Relaxed surfaces of Sr3VO6 (Cmc21)

Miller indices refer to the conventional cell with roughly a = 10.0 Å, b = 12.5 Å, c = 5.5 Å. A slab's termination, or an adsorbate's site, needn't be the most stable one. Unless it was free, the lattice is the bulk crystal's, which may come from another functional.

A (110) slab (48 O, 24 Sr and 8 V atoms), relaxed in r2SCAN with the first 32 atoms held:
80
Lattice="9.5855 0 0 -3.469 8.9962 0 0 0 29.8598" pbc="T T F"
O -0.021 1.891 12.262
O 3.038 6.389 12.262
O 1.562 3.907 12.403
O 4.621 8.406 12.403
Sr -0.809 4.09 12.577
Sr 2.249 8.588 12.577
O 4.655 1.795 13.334
O -1.873 6.293 13.334
V 5.709 3.156 13.419
V -0.818 7.654 13.419
O 1.86 0.049 14.025
O 4.918 4.547 14.025
Sr 8.982 0.636 14.254
Sr 2.454 5.134 14.254
O 7.066 2.903 14.429
O 0.539 7.401 14.429
O 0.053 4.457 15.43
O 3.112 8.955 15.43
Sr 3.743 0.934 15.567
Sr 6.801 5.433 15.567
O 2.367 3.06 15.838
O 5.425 7.558 15.838
V 0.777 3.276 16.439
V 3.836 7.774 16.439
O -0.108 1.794 16.52
O 2.951 6.292 16.52
Sr 6.999 1.984 17.256
Sr 0.472 6.482 17.256
O 6.119 4.233 17.479
O -0.408 8.731 17.479
O 4.645 1.751 17.618
O -1.882 6.249 17.618
O 4.827 0.98 7.94
Sr 2.425 2.095 7.916
O -1.7 5.477 7.94
Sr 5.483 6.593 7.916
O 0.818 3.982 8.062
O 3.876 8.48 8.062
V -0.72 4.305 8.752
V 2.338 8.803 8.752
O 8.028 2.853 9.051
O 1.501 7.351 9.051
O 1.638 0.741 9.594
Sr 5.622 2.922 9.636
O 4.696 5.239 9.594
Sr -0.905 7.42 9.636
O 3.2 2.851 9.907
O 6.257 7.349 9.907
O 6.144 0.565 10.28
Sr 8.725 0.632 10.263
O -0.384 5.063 10.28
Sr 2.197 5.13 10.263
Sr 2.362 1.669 11.868
O 6.326 3.62 11.894
Sr 5.42 6.167 11.868
O -0.201 8.118 11.894
O 0.991 4.023 17.963
Sr 3.7 3.996 18.032
Sr -2.828 8.494 18.032
O 4.049 8.521 17.963
O 7.719 2.619 19.574
O 1.192 7.117 19.574
Sr 3.894 0.597 19.664
Sr 6.953 5.095 19.664
O 1.466 0.871 19.929
O 4.524 5.369 19.929
Sr 0.514 3.054 20.199
Sr 3.573 7.552 20.199
O 2.945 2.831 20.324
O 6.003 7.329 20.324
O 6.133 0.735 20.883
O -0.394 5.233 20.883
V 7.173 2.055 21.124
V 0.646 6.553 21.124
O 6.309 3.377 21.795
Sr 3.973 4.231 21.848
O -0.218 7.875 21.795
Sr -2.554 8.729 21.848
O 8.644 1.58 21.901
O 2.117 6.078 21.901

A (100) slab (72 O, 36 Sr and 12 V atoms, net moment 0.8 μB), relaxed in r2SCAN:
120
Lattice="10.8785 0 0 -5.3394 12.3879 0 0 0 31.9698" pbc="T T F"
O 1.849 6.501 7.983
O 7.285 6.501 7.979
O -2.213 6.786 8.305
O 3.23 6.789 8.307
Sr -0.106 7.4 9.134
Sr 5.337 7.415 9.127
Sr 2.601 4.834 9.471
Sr 8.032 4.834 9.47
O 9.635 2.804 9.847
O 4.201 2.805 9.851
O -3.962 9.236 9.888
O 1.477 9.227 9.879
O -0.926 5.201 11.043
O -1.388 8.53 11.024
O 4.05 8.529 11.022
O 1.302 3.407 11.061
O 6.74 3.41 11.073
V -0.426 3.559 11.125
V 5.012 3.557 11.135
O 4.509 5.198 11.057
O 1.713 6.765 11.06
O 7.151 6.767 11.054
V -3.119 8.381 11.091
V 2.319 8.38 11.087
Sr 2.679 1.25 11.44
Sr 8.121 1.256 11.443
Sr 0.032 10.667 11.479
Sr 5.467 10.66 11.504
O -1.102 2.864 12.534
O 4.329 2.859 12.54
O -3.733 9.069 12.538
O 1.702 9.077 12.529
O -1.416 12.073 12.59
O 4.021 12.08 12.597
O -4.134 12.282 12.567
O 1.303 12.283 12.557
Sr -0.181 7.277 13.041
Sr 5.252 7.263 13.037
Sr 2.503 4.663 13.122
Sr 7.954 4.669 13.121
Sr -0.193 1.021 14.09
Sr 5.245 1.018 14.085
Sr -2.824 10.925 14.08
Sr 2.609 10.928 14.078
O -1.461 5.884 14.403
O 3.958 5.886 14.405
O 1.241 6.091 14.427
O 6.683 6.089 14.419
O 7.04 2.85 14.59
O 1.593 2.854 14.602
O -1.032 9.104 14.599
O 4.416 9.116 14.576
O 1.776 0.5 15.984
O 7.216 0.501 15.98
V 2.304 2.138 15.985
V 7.744 2.138 15.979
O 4.011 2.296 15.98
O 9.45 2.295 15.984
Sr -0.039 4.724 15.99
Sr 5.401 4.723 15.974
Sr -2.738 7.261 15.974
Sr 2.702 7.259 15.991
O -4.057 9.675 15.982
O 1.382 9.675 15.982
V -0.327 9.815 15.988
V 5.112 9.815 15.976
O -0.85 11.456 15.98
O 4.589 11.455 15.984
O 1.6 2.849 17.374
O 7.033 2.854 17.362
O -1.024 9.116 17.388
O 4.407 9.103 17.366
O 1.243 6.088 17.545
O 6.681 6.092 17.538
O -1.485 5.886 17.559
O 3.981 5.883 17.561
Sr -0.194 1.017 17.879
Sr 5.246 1.021 17.874
Sr -2.831 10.928 17.886
Sr 2.616 10.925 17.884
Sr 2.516 4.669 18.842
Sr 7.942 4.662 18.844
Sr -0.187 7.262 18.927
Sr 5.258 7.277 18.924
O -1.111 2.858 19.424
O 4.338 2.865 19.43
O -3.737 9.077 19.436
O 1.706 9.069 19.427
O -1.418 12.08 19.367
O 4.023 12.072 19.375
O -4.136 12.283 19.407
O 1.305 12.282 19.397
Sr 8.118 1.249 20.525
Sr 2.682 1.256 20.521
Sr 0.028 10.66 20.46
Sr 5.472 10.667 20.485
V -0.427 3.557 20.829
V 5.014 3.558 20.84
O 1.301 3.411 20.89
O 6.741 3.407 20.904
O -0.931 5.198 20.906
O 4.513 5.201 20.922
O 1.712 6.767 20.911
O 7.152 6.765 20.904
V -3.12 8.38 20.877
V 2.32 8.381 20.873
O -1.389 8.529 20.943
O 4.052 8.53 20.94
O 4.195 2.804 22.118
O 9.641 2.805 22.113
O -3.962 9.226 22.086
O 1.477 9.236 22.076
Sr 2.592 4.834 22.494
Sr 8.041 4.834 22.494
Sr -0.102 7.416 22.838
Sr 5.334 7.4 22.83
O -2.209 6.789 23.657
O 3.227 6.786 23.659
O 1.846 6.501 23.985
O 7.289 6.501 23.981

A (021) slab (72 O, 36 Sr and 12 V atoms), relaxed in r2SCAN with the first 58 atoms held:
120
Lattice="9.5855 0 0 -0.6257 16.9478 0 0 0 29.2805" pbc="T T F"
V 5.709 3.439 12.167
V 0.603 11.913 12.167
O -0.021 1.865 12.847
O 7.066 4.257 12.811
O 6.119 7.584 12.847
O 4.459 10.339 12.847
O 1.961 12.731 12.811
O 1.014 16.058 12.847
Sr 2.393 1.442 12.899
Sr 6.873 9.916 12.899
O 2.367 5.607 13.245
O 0.957 7.946 13.245
O 6.847 14.081 13.245
O 5.437 16.42 13.245
V 0.777 6.243 13.294
Sr 3.687 7.996 13.253
V 5.257 14.717 13.294
Sr 8.167 16.47 13.253
O 4.655 2.804 13.374
O 9.134 11.278 13.374
O -0.108 5.71 14.68
O 4.372 14.184 14.68
Sr 8.982 3.169 14.807
Sr 6.999 6.459 14.807
Sr 3.876 11.642 14.807
Sr 1.893 14.933 14.807
Sr 5.718 1.211 15.073
Sr 3.743 4.489 15.073
Sr 0.612 9.685 15.073
Sr 8.223 12.963 15.073
O 3.273 0.374 15.249
O 8.09 0.977 15.168
O 1.86 2.719 15.249
O 4.645 6.695 15.168
O 7.753 8.848 15.249
O 2.984 9.451 15.168
O 6.34 11.193 15.249
O -0.461 15.168 15.168
O 6.581 3.965 15.907
O 1.475 12.438 15.907
V 2.651 1.597 16.27
V 7.13 10.071 16.27
O 4.008 2.415 16.915
O 8.488 10.889 16.915
O 6.507 0.023 16.95
O 3.061 5.742 16.95
Sr 3.815 8.073 17.002
O 1.401 8.497 16.95
O 7.541 14.215 16.95
Sr 8.295 16.547 17.002
O 8.894 3.764 17.348
O 7.485 6.103 17.348
O 3.788 12.238 17.348
O 2.379 14.577 17.348
V 7.305 4.401 17.397
Sr 0.629 6.154 17.357
V 2.199 12.875 17.397
Sr 5.109 14.628 17.357
O 2.454 7.232 8.474
O 6.934 15.703 8.474
Sr 1.886 1.13 9.234
O 8.935 1.189 9.242
Sr 6.365 9.604 9.234
O 3.83 9.664 9.243
O 5.238 7.337 9.254
O 0.133 15.81 9.254
V 3.632 7.955 9.412
V 8.112 16.428 9.411
O 3.366 0.089 10.686
O 1.655 2.933 10.677
O 7.846 8.563 10.686
O 6.135 11.407 10.679
Sr 2.589 5.072 10.776
Sr 0.587 8.393 10.783
Sr 7.069 13.547 10.777
Sr 5.067 16.867 10.783
Sr 8.839 2.962 11.008
Sr 6.761 6.421 11.009
O 3.008 7.588 10.991
Sr 3.733 11.437 11.008
Sr 1.656 14.895 11.01
O 7.488 16.061 10.991
O 6.361 2.207 11.184
O 4.925 4.593 11.186
O 1.255 10.681 11.184
O -0.181 13.067 11.185
O 0.093 5.833 11.756
O 4.573 14.307 11.756
O 1.665 0.968 17.536
O 6.145 9.442 17.535
O 6.329 3.835 18.686
O 1.223 12.309 18.685
Sr 5.989 1.357 18.81
Sr 3.928 4.736 18.832
Sr 0.883 9.831 18.809
Sr 8.408 13.21 18.832
O -0.109 7.62 19.189
O 4.372 16.094 19.19
O 8.292 0.867 19.318
O 4.684 6.993 19.277
Sr 7.039 7.735 19.252
O 3.185 9.34 19.319
O -0.422 15.467 19.277
Sr 1.934 16.208 19.253
O 1.643 4.892 19.369
O 6.122 13.366 19.369
Sr 0.327 2.855 19.476
Sr 4.806 11.33 19.476
V 4.059 8.236 20.333
V 8.539 16.71 20.333
O 9.124 8.449 20.376
O 4.019 16.923 20.376
O 0.971 0.636 20.772
O 9.015 4.62 20.828
O 5.45 9.11 20.772
O 3.908 13.095 20.827
Sr 0.937 6.447 21.061
Sr 5.417 14.921 21.061
O 3.091 7.569 21.529
O 7.571 16.045 21.528

A (111) slab (48 O, 24 Sr and 8 V atoms, net moment 0.1 μB), relaxed in r2SCAN with the first 46 atoms held:
80
Lattice="7.9268 0 0 -1.7191 9.43 0 0 0 33.704" pbc="T T F"
Sr 2.952 4.261 12.159
O 6.871 1.25 12.627
O 3.757 6.848 12.675
O 3.247 1.81 12.771
Sr 6.991 3.744 12.756
O 6.454 6.421 12.775
Sr 0.867 7.198 13.415
O 1.146 4.838 13.619
V 5.023 6.343 13.713
O 1.538 0.062 14.005
O 4.75 4.678 14.006
V 2.978 0.957 14.23
O 2.521 9.237 14.347
Sr 7.103 0.398 14.886
O 7.065 2.784 15.069
O 5.136 7.263 15.172
O 2.883 2.012 15.59
O 0.986 6.418 15.637
Sr 1.092 3.984 15.904
Sr 5.008 3.326 16.149
Sr 2.987 7.376 16.618
O 5.51 0.533 17.134
O 6.906 4.365 17.086
O 0.281 0.106 17.234
O 3.281 4.925 17.23
Sr -0.902 6.858 17.215
Sr 2.62 0.883 17.874
O 1.18 7.953 18.078
V 6.777 0.028 18.172
O 1.573 3.177 18.464
O 4.785 7.792 18.465
V 3.013 4.072 18.689
O 4.274 2.922 18.806
Sr 7.137 3.513 19.345
O -0.828 5.899 19.528
O 6.889 0.948 19.631
O 2.917 5.126 20.049
O 2.739 0.103 20.095
Sr 1.126 7.099 20.362
Sr 5.043 6.441 20.608
Sr 4.74 1.06 21.077
O -0.987 7.48 21.545
O 5.545 3.648 21.593
Sr 0.852 0.543 21.674
O 0.315 3.22 21.693
O 3.316 8.04 21.689
Sr 3.028 0.984 8.059
O 1.881 8.124 8.346
O 6.377 3.209 8.363
O 3.552 3.46 8.378
Sr 6.853 0.71 8.548
O 1.023 1.477 8.812
Sr 0.908 3.966 9.095
V 4.955 3.183 9.297
O -0.154 6.39 9.356
O 4.781 1.495 9.695
V 1.319 7.223 9.691
O 2.455 6.025 10.091
Sr 5.536 6.638 10.48
O 5.307 8.966 10.511
O 5.106 4.167 10.704
O 1.096 8.327 11.034
O 0.923 3.323 11.271
Sr 1.062 0.92 11.375
Sr 4.995 0.024 11.754
Sr 2.731 4.065 22.476
V 6.808 3.119 22.628
O 2.908 1.588 22.718
O 6.595 1.412 22.839
O 1.652 6.351 23.082
O 4.384 6.116 23.214
V 3.117 7.259 23.201
Sr -0.904 6.465 23.673
O 3.556 2.313 23.854
O -0.95 8.818 23.987
O 6.972 3.985 24.054
O 3.126 8.377 24.514
Sr 2.725 0.331 24.891
Sr 6.854 0.404 24.983
O 0.855 0.515 26.366

A (131) slab (48 O, 24 Sr and 8 V atoms), relaxed in r2SCAN with the first 34 atoms held:
80
Lattice="9.5855 0 0 -2.0474 11.1025 0 0 0 28.2912" pbc="T T F"
O 1.226 11.018 12.026
O 2.367 5.519 12.097
O 8.09 0.507 12.173
Sr 5.718 0.759 12.171
V 0.777 6.092 12.378
O 6.119 7.503 12.458
Sr 8.982 2.676 12.648
O 1.86 2.095 12.892
O 0.957 7.693 12.962
Sr 3.687 7.736 12.988
V 2.651 0.675 13.426
Sr 3.743 3.805 13.383
Sr 6.873 9.651 13.368
O -0.108 5.085 13.469
O 4.459 10.063 13.476
Sr 6.999 5.734 13.864
O 6.581 3.009 13.964
O 4.008 1.197 14.327
O 4.645 5.819 14.286
O -0.451 10.741 14.313
O 8.894 2.29 15.229
O 7.753 7.79 15.158
O 2.984 8.381 15.305
Sr 0.612 8.633 15.303
V 7.305 2.864 15.51
O 3.061 4.275 15.59
Sr 3.876 10.55 15.78
O 6.34 9.969 16.024
Sr 0.629 4.508 16.12
O 7.485 4.464 16.094
Sr 0.685 0.576 16.515
Sr 3.815 6.422 16.5
O 6.42 1.856 16.6
V 7.13 8.549 16.558
O 2.889 8.533 8.152
O 1.877 4.034 9.057
O 5.535 8.883 9.18
O 6.888 2.788 9.262
Sr -0.393 4.111 9.358
Sr 3.071 5.904 9.41
V 3.847 9.108 9.393
O 5.417 5.217 9.479
Sr 8.233 0.316 9.781
O -1.025 10.239 9.754
O 3.605 10.749 9.854
Sr 2.4 2.11 10.223
V 6.031 3.815 10.286
O 0.071 2.12 10.379
Sr 6.802 7.102 10.38
O 3.212 8.096 10.681
O 0.021 6.348 10.82
Sr 0.917 8.951 10.778
O -1.542 9.523 10.766
O 4.765 2.967 11.14
O 7.244 4.464 11.326
O 1.417 6.822 16.479
Sr 3.931 2.499 17.036
O 1.421 10.892 17.012
O 1.555 2.62 17.449
O 6.138 7.511 17.503
O -1.097 9.103 17.472
O 4.638 4.504 18.22
O 3.707 9.968 18.283
O -0.137 5.26 18.444
Sr 7.084 5.078 18.537
V 2.144 10.654 18.564
O 0.059 1.21 18.748
Sr 0.897 7.306 18.697
O 3.185 6.692 19.046
Sr 7.18 0.909 19.229
O 4.515 1.082 19.177
Sr 0.759 3.423 19.612
V 3.998 5.265 19.633
O 1.164 9.673 19.59
Sr 4.975 8.32 19.667
Sr -1.208 10.413 19.843
O 7.834 3.151 19.96
O 6.194 10.15 20.245
O 5.394 5.915 20.383
O 2.927 4.303 20.495

A (130) slab (72 O, 36 Sr and 12 V atoms, net moment 0.6 μB), relaxed in r2SCAN with the first 40 atoms held:
120
Lattice="10.8785 0 0 0.0496 16.0806 0 0 0 26.1054" pbc="T T F"
O 1.186 11.472 11.511
O 6.625 11.472 11.511
Sr 0.237 0.105 11.628
Sr 5.676 0.105 11.628
O 3.766 2.078 11.888
O 9.205 2.078 11.888
Sr 0.067 7.429 11.909
Sr 5.507 7.429 11.909
O 1.602 5.504 12.346
O 7.041 5.504 12.346
O 4.16 5.417 12.553
O 9.599 5.417 12.553
O 4.201 12.501 12.599
O 9.64 12.501 12.599
O 1.186 13.999 12.565
O 6.625 13.999 12.565
V 0.48 12.449 12.724
V 5.919 12.449 12.724
Sr 2.977 10.28 12.953
Sr 8.416 10.28 12.953
Sr 0.236 3.65 13.108
Sr 5.676 3.65 13.108
V 3.196 1.455 13.379
V 8.636 1.455 13.379
O 1.473 1.405 13.499
O 6.912 1.405 13.499
O 3.961 15.988 13.543
O 9.4 15.988 13.543
O 1.602 8.473 13.585
O 7.041 8.473 13.585
O 4.16 8.387 13.792
O 9.599 8.387 13.792
O 1.034 11.826 14.218
O 6.473 11.826 14.218
Sr 2.776 6.438 14.284
Sr 8.216 6.438 14.284
Sr 2.977 13.812 14.427
Sr 8.416 13.812 14.427
O 3.911 2.428 14.595
O 9.35 2.428 14.595
O 0.999 2.096 7.87
O 6.433 1.823 7.974
O 9.554 8.787 8.047
Sr 5.697 6.738 8.069
Sr 0.224 6.775 8.051
O 4.154 8.774 8.052
Sr 0.18 14.407 8.193
Sr 5.83 15.046 8.225
O 6.63 4.665 8.548
O 1.623 12.519 8.496
O 1.316 4.825 8.633
O 6.485 12.727 8.602
O 5.002 12.787 8.805
V 5.91 3.119 8.94
V 0.511 3.299 8.918
O 4.224 3.252 8.947
O 9.699 3.506 8.875
O 9.876 12.521 8.876
O 1.599 8.28 9.338
Sr 5.717 10.606 9.327
Sr 0.308 10.703 9.279
Sr 2.829 1.192 9.42
Sr 8.478 1.379 9.447
O 7.009 8.31 9.357
V 3.33 8.329 9.466
V 8.757 8.358 9.474
O 4.022 6.78 9.775
O 9.433 6.801 9.771
O 1.497 15.418 9.799
O 9.679 15.446 9.868
O 4.363 15.55 9.854
O 7.295 15.536 9.933
Sr 2.964 13.608 10.297
Sr 8.296 13.416 10.407
O 1.043 2.783 10.496
O 6.521 2.766 10.524
Sr 2.967 4.607 10.626
Sr 8.371 4.667 10.634
O 3.91 9.377 10.681
O 9.338 9.377 10.699
Sr 0.222 9.286 15.378
Sr 5.646 9.276 15.385
O 1.058 4.495 15.471
O 6.491 4.491 15.476
O 3.782 11.137 15.573
O 9.217 11.135 15.564
Sr 0.141 0.306 15.712
Sr 5.579 0.309 15.712
O 1.579 14.479 16.208
O 4.372 14.488 16.192
O 7.015 14.478 16.205
O 9.808 14.49 16.189
O 1.169 7.115 16.332
O 6.608 7.113 16.331
Sr 0.248 12.61 16.578
Sr 5.689 12.607 16.588
Sr 2.956 3.304 16.726
Sr 8.394 3.304 16.725
V 0.505 5.568 16.676
V 5.943 5.567 16.679
O 4.201 5.619 16.823
O 9.641 5.617 16.818
V 8.648 10.734 17.148
O 1.53 10.482 17.158
O 6.969 10.473 17.153
V 3.209 10.736 17.156
O 2.176 1.171 17.32
O 7.613 1.17 17.317
O 3.677 1.206 17.539
O 9.114 1.206 17.54
O 9.451 9.234 17.548
O 4.007 9.232 17.554
Sr 2.997 14.985 17.894
Sr 8.435 14.985 17.891
Sr 2.856 7.269 18.015
Sr 8.298 7.272 18.009
O 1.339 5.152 18.084
O 6.78 5.154 18.086
O 3.64 12.062 18.123
O 9.073 12.063 18.113
